Relaxed structures from a DFT study of an O vacancy in a stack of orthorhombic Hf0.5Zr0.5O2 between TiN(111) electrodes with 5.6 more O per nm²

They can include metastable forms and reference structures, such as a clean host or a free molecule. Learned potentials proposed many of the starting structures, and made any amorphous part.

A periodic cell (Hf36N60O161Ti80Zr36, net moment 0.8 μB), relaxed in HSE06:
373
Lattice="15.1531 0 0 0 10.5307 0 -0.4786 1.3889 25.1728" pbc="T T T"
Ti 10.675 2.461 0.024
Ti 10.771 7.77 0.033
Ti 4.649 7.877 -0.002
Ti 12.259 10.435 0.02
Ti 7.683 2.416 0.079
Ti 1.727 2.506 0.083
Ti 3.224 5.068 0.083
Ti 9.216 5.066 0.054
Ti 12.316 5.188 0.066
Ti 7.707 7.699 0.058
Ti 1.703 7.788 0.089
Ti 3.198 10.318 0.063
Ti 9.235 10.346 0.076
N 12.253 3.441 1.048
N 1.68 0.736 1.129
N 4.713 0.763 1.133
N 10.746 0.75 1.145
N 13.766 0.844 1.087
N 0.195 3.447 1.1
N 6.195 3.413 1.127
N 1.672 6.007 1.119
N 4.714 6.049 1.148
N 10.773 5.994 1.097
N 0.137 8.694 1.087
N 6.207 8.679 1.123
N 12.288 8.697 1.096
N 7.75 0.725 1.174
N 9.187 3.339 1.181
N 3.19 3.389 1.206
N 7.756 5.996 1.157
N 13.781 6.078 1.183
N 9.22 8.609 1.157
N 3.166 8.651 1.203
Ti 6.263 1.606 2.335
Ti 9.244 1.641 2.306
Ti 0.153 1.665 2.281
Ti 3.183 1.679 2.283
Ti 12.273 1.717 2.259
Ti 1.702 4.316 2.322
Ti 7.679 4.317 2.32
Ti 10.729 4.295 2.27
Ti 13.825 4.309 2.256
Ti 0.151 6.925 2.311
Ti 6.266 6.883 2.326
Ti 9.258 6.902 2.295
Ti 3.225 6.96 2.3
Ti 12.281 6.974 2.284
Ti 4.673 9.466 2.343
Ti 1.717 9.581 2.335
Ti 7.699 9.585 2.334
Ti 10.749 9.57 2.27
Ti 13.802 9.587 2.253
Ti 4.694 4.205 2.366
N 1.673 2.545 3.533
N 10.761 2.52 3.534
N 13.787 2.56 3.509
N 0.161 5.176 3.531
N 12.274 5.179 3.52
N 1.664 7.806 3.531
N 10.768 7.787 3.533
N 13.79 7.824 3.522
N 0.157 10.443 3.522
N 12.285 10.454 3.511
N 4.709 2.519 3.571
N 7.722 2.503 3.571
N 6.2 5.133 3.575
N 9.218 5.147 3.561
N 3.194 5.164 3.558
N 4.71 7.788 3.58
N 7.727 7.77 3.568
N 3.191 10.427 3.555
N 6.202 10.396 3.57
N 9.222 10.405 3.56
Ti 1.627 0.788 4.793
Ti 4.68 0.77 4.776
Ti 10.754 0.75 4.781
Ti 13.8 0.781 4.766
Ti 0.135 3.418 4.775
Ti 3.19 3.382 4.841
Ti 6.244 3.362 4.848
Ti 9.277 3.394 4.789
Ti 12.292 3.411 4.772
Ti 1.636 6.049 4.802
Ti 4.685 6.034 4.772
Ti 10.749 6.014 4.784
Ti 13.803 6.042 4.788
Ti 3.178 8.646 4.843
Ti 6.232 8.626 4.85
Ti 9.269 8.644 4.789
Ti 0.12 8.692 4.779
Ti 12.295 8.678 4.778
Ti 7.699 0.708 4.86
Ti 7.699 5.981 4.851
N 0.152 1.69 5.945
N 3.169 1.677 5.921
N 12.264 1.702 5.923
N 1.672 4.33 5.941
N 10.764 4.319 5.898
N 13.777 4.32 5.945
N 3.186 6.944 5.931
N 0.163 6.959 5.949
N 12.268 6.967 5.931
N 1.67 9.597 5.945
N 10.761 9.586 5.893
N 13.775 9.591 5.939
N 6.183 1.598 6.014
N 9.25 1.633 5.966
N 7.759 4.239 6.016
N 4.701 4.278 5.982
N 6.192 6.856 6.011
N 9.253 6.894 5.967
N 4.698 9.549 5.973
N 7.759 9.504 6.015
Ti 1.704 2.584 7.007
Ti 10.759 2.608 7.001
Ti 13.796 2.575 7.027
Ti 0.154 5.201 7.045
Ti 3.18 5.235 7.021
Ti 12.217 5.21 6.984
Ti 1.709 7.844 7.018
Ti 13.808 7.845 7.027
Ti 10.764 7.88 7.003
Ti 0.152 10.469 7.039
Ti 3.193 10.505 7.02
Ti 12.225 10.48 6.981
Ti 4.669 2.509 7.109
Ti 7.725 2.464 7.072
Ti 6.194 5.072 7.114
Ti 9.275 5.15 7.094
Ti 7.734 7.737 7.072
Ti 4.692 7.79 7.105
Ti 6.197 10.342 7.108
Ti 9.28 10.413 7.099
O 1.627 0.871 8.315
O 10.758 0.858 8.256
O 3.177 3.492 8.275
O 12.313 3.505 8.298
O 1.632 6.13 8.322
O 10.756 6.14 8.262
O 3.173 8.763 8.274
O 12.321 8.78 8.276
O 4.558 0.625 8.533
O 7.529 0.584 8.52
O 13.989 0.777 8.518
O 6.371 3.2 8.515
O 9.362 3.251 8.515
O -0.043 3.403 8.518
O 7.521 5.839 8.512
O 4.555 5.884 8.532
O 14.003 6.04 8.529
O 6.379 8.474 8.526
O 9.365 8.506 8.512
O -0.049 8.674 8.532
Hf 0.473 1.759 9.776
Hf 13.462 4.397 9.765
Hf 0.47 7.019 9.782
Hf 13.46 9.656 9.757
Hf 5.877 1.533 9.888
Hf 8.04 4.166 9.871
Hf 5.865 6.789 9.888
Hf 8.021 9.431 9.858
Hf 10.611 1.919 10
Hf 3.304 4.56 10.025
Hf 10.585 7.176 10.013
Hf 3.307 9.823 10.024
O 12.083 5.771 10.612
O 12.089 11.06 10.633
O 1.841 3.16 10.661
O 9.256 5.728 10.715
O 1.839 8.427 10.662
O 4.61 3.12 10.794
O 12.021 3.23 10.843
O 4.614 8.392 10.796
O 12.015 8.507 10.805
O 9.301 11.045 10.76
O 1.911 0.613 10.867
O 7.244 2.545 10.925
O 6.649 5.155 10.907
O 1.905 5.875 10.87
O 7.239 7.79 10.931
O 6.68 10.441 10.932
O 14.506 3.168 11.126
O 14.572 5.803 11.147
O 14.497 8.425 11.134
O 14.577 11.059 11.127
O 9.493 3.284 11.247
O 9.443 8.615 11.193
O 4.438 0.658 11.256
O 4.429 5.927 11.258
Zr 13.039 1.902 12.144
Zr 3.075 2.111 12.097
Zr 10.869 4.683 12.077
Zr 3.076 7.377 12.1
Zr 10.851 10.007 12.058
Zr 0.899 4.546 12.179
Zr 13.032 7.197 12.152
Zr 0.904 9.813 12.171
O 10.675 6.798 12.255
Zr 8.457 1.69 12.421
Zr 5.453 4.334 12.435
Zr 8.472 6.993 12.415
Zr 5.439 9.618 12.446
O 1.652 3.059 13.443
O 11.827 3.194 13.396
O 12.402 5.627 13.366
O 2.107 5.849 13.436
O 7.07 5.783 13.428
O 1.646 8.332 13.448
O 6.884 8.404 13.436
O 11.905 8.546 13.392
O 7.026 11.031 13.45
O 12.287 10.983 13.419
O 2.092 11.107 13.441
O 6.874 3.138 13.451
O 4.32 2.673 13.69
O 9.639 5.208 13.703
O 4.331 7.943 13.689
O 9.598 10.533 13.658
O 14.188 2.441 13.871
O -0.199 5.054 13.921
O 14.189 7.696 13.863
O -0.246 10.351 13.874
O 9.216 2.58 14.077
O 4.701 5.251 14.09
O 9.189 7.839 14.127
O 4.674 10.523 14.1
Hf 10.936 6.854 14.548
Hf 10.902 1.592 14.618
Hf 0.706 1.561 14.71
Hf 5.826 1.641 14.738
Hf 3.018 4.243 14.663
Hf 13.246 4.175 14.671
Hf 8.115 4.272 14.73
Hf 0.704 6.824 14.706
Hf 5.842 6.902 14.727
Hf 3.007 9.505 14.674
Hf 8.089 9.523 14.729
Hf 13.242 9.483 14.685
O 12.087 5.58 15.837
O 11.868 2.933 15.908
O 11.852 8.201 15.884
O 12.159 10.836 15.931
O 1.752 2.944 15.965
O 6.794 3.006 16.008
O 2.063 5.581 15.978
O 7.142 5.647 15.99
O 1.754 8.202 15.976
O 6.797 8.268 16.003
O 2.053 10.842 15.984
O 7.113 10.897 15.988
O 14.821 1.027 16.443
O 9.782 1.061 16.367
O 4.121 3.712 16.403
O 14.808 6.29 16.429
O 14.25 8.942 16.429
O 4.118 8.975 16.407
O 4.76 1.131 16.506
O 14.226 3.677 16.453
O 9.153 3.758 16.461
O 4.767 6.395 16.487
O 9.16 8.974 16.47
Zr 13.189 1.933 17.232
Zr 10.808 4.594 17.179
Zr 8.219 7.196 17.242
Zr 13.185 7.225 17.195
Zr 10.791 9.856 17.231
Zr 3.11 1.977 17.292
Zr 8.181 1.968 17.255
Zr 0.704 4.579 17.271
Zr 5.732 4.613 17.278
Zr 3.116 7.232 17.284
Zr 0.702 9.848 17.301
Zr 5.735 9.868 17.267
O 12.179 5.867 18.418
O 11.826 3.235 18.476
O 7.103 5.932 18.527
O 11.841 8.505 18.454
O 12.16 11.144 18.529
O 7.124 11.188 18.532
O 1.749 3.291 18.571
O 6.799 3.3 18.577
O 2.057 5.915 18.564
O 1.76 8.555 18.587
O 6.768 8.57 18.588
O 2.052 11.191 18.576
O 9.729 5.241 18.835
O 14.246 2.558 18.931
O 9.183 7.849 18.949
O 14.236 7.866 18.916
O 4.135 2.62 19.017
O 9.19 2.581 18.966
O -0.332 5.219 18.969
O 4.689 5.232 18.977
O 4.138 7.88 19.007
O -0.328 10.474 19.018
O 4.702 10.502 18.983
O 9.769 10.471 18.954
Hf 13.143 4.291 19.715
Hf 10.86 6.917 19.714
Hf 0.688 1.689 19.824
Hf 5.798 1.695 19.779
Hf 10.827 1.682 19.781
Hf 8.184 4.325 19.815
Hf 0.671 6.947 19.784
Hf 5.796 6.958 19.78
Hf 13.146 9.539 19.769
Hf 3.116 9.582 19.846
Hf 8.144 9.562 19.811
Hf 3.07 4.326 19.852
O 12.113 5.606 20.929
O 11.839 2.99 21.047
O 11.796 8.277 21.009
O 7.062 5.6 21.084
O 7.072 10.874 21.088
O 12.173 10.949 21.14
O 1.71 2.997 21.159
O 6.773 2.996 21.175
O 2.034 5.659 21.174
O 6.793 8.232 21.192
O 1.673 8.279 21.197
O 2.095 10.897 21.174
O 9.663 6.252 21.288
O 9.224 3.632 21.446
O 14.209 3.652 21.353
O 4.685 6.305 21.402
O -0.396 6.365 21.406
O 14.154 8.984 21.425
O 9.698 11.534 21.399
O 4.711 11.582 21.418
O 4.116 3.668 21.549
O 9.194 8.896 21.474
O -0.326 11.567 21.526
O 4.122 8.901 21.553
Zr 10.793 9.841 22.224
Zr 8.174 1.945 22.253
Zr 3.134 1.968 22.263
Zr 13.263 2.09 22.341
Zr 10.819 4.709 22.317
Zr 8.19 7.129 22.281
Zr 3.12 7.154 22.306
Zr 0.582 9.826 22.276
Zr 5.665 4.732 22.424
Zr 0.419 4.751 22.391
Zr 5.66 9.976 22.427
Zr 13.234 7.301 22.547
O 11.683 6.307 23.338
O 14.059 5.533 23.62
O 11.907 8.865 23.647
O 11.859 3.223 23.724
O 6.999 5.873 23.733
O -0.279 3.07 23.837
O 9.569 5.277 23.826
O 4.227 5.709 23.844
O -0.225 8.412 23.812
O 4.23 10.952 23.849
O 7.135 11.048 23.77
O 5.741 3.213 23.891
O 1.467 5.667 23.923
O 5.728 8.493 23.912
O 1.243 10.881 23.932
O 13.343 11.223 23.894
O 8.66 2.822 24.011
O 2.751 2.942 24.008
O 2.74 8.241 23.999
O 8.716 8.153 23.984
O 10.223 10.884 23.975
Ti 13.384 4.004 25.081
Ti -0.381 6.641 25.12
Ti 5.711 6.654 25.145
Ti 13.305 9.138 25.09
Ti -0.317 11.873 25.141
Ti 5.738 11.904 25.138
Ti 4.194 3.993 25.169
